Relaxed structures from a DFT study of gaseous TeCl3; name: tellurium trichloride

They can include metastable forms and fragments. An ion may have rearranged or come apart. Learned potentials proposed many of the starting structures.

The neutral form of TeCl3 (3 Cl and 1 Te atoms, doublet), relaxed in ωB97X-D3(BJ):
4
pbc="F F F"
Te 0.497 -0.398 0.029
Cl -0.971 -1.725 1.396
Cl -1.306 0.534 -1.016
Cl 1.78 1.59 -0.409

The cation of TeCl3 (3 Cl and 1 Te atoms, charge +1, singlet), relaxed in ωB97X-D3(BJ):
4
pbc="F F F"
Te 0.295 -0.532 -0.531
Cl -0.419 -1.279 1.457
Cl -1.497 0.683 -1.107
Cl 1.621 1.128 0.182

The anion of TeCl3 (3 Cl and 1 Te atoms, charge -1, singlet), relaxed in ωB97X-D3(BJ):
4
pbc="F F F"
Te 0.199 0.203 -0.521
Cl -0.589 -0.596 1.537
Cl -2.174 0.127 -1.435
Cl 2.563 0.266 0.419
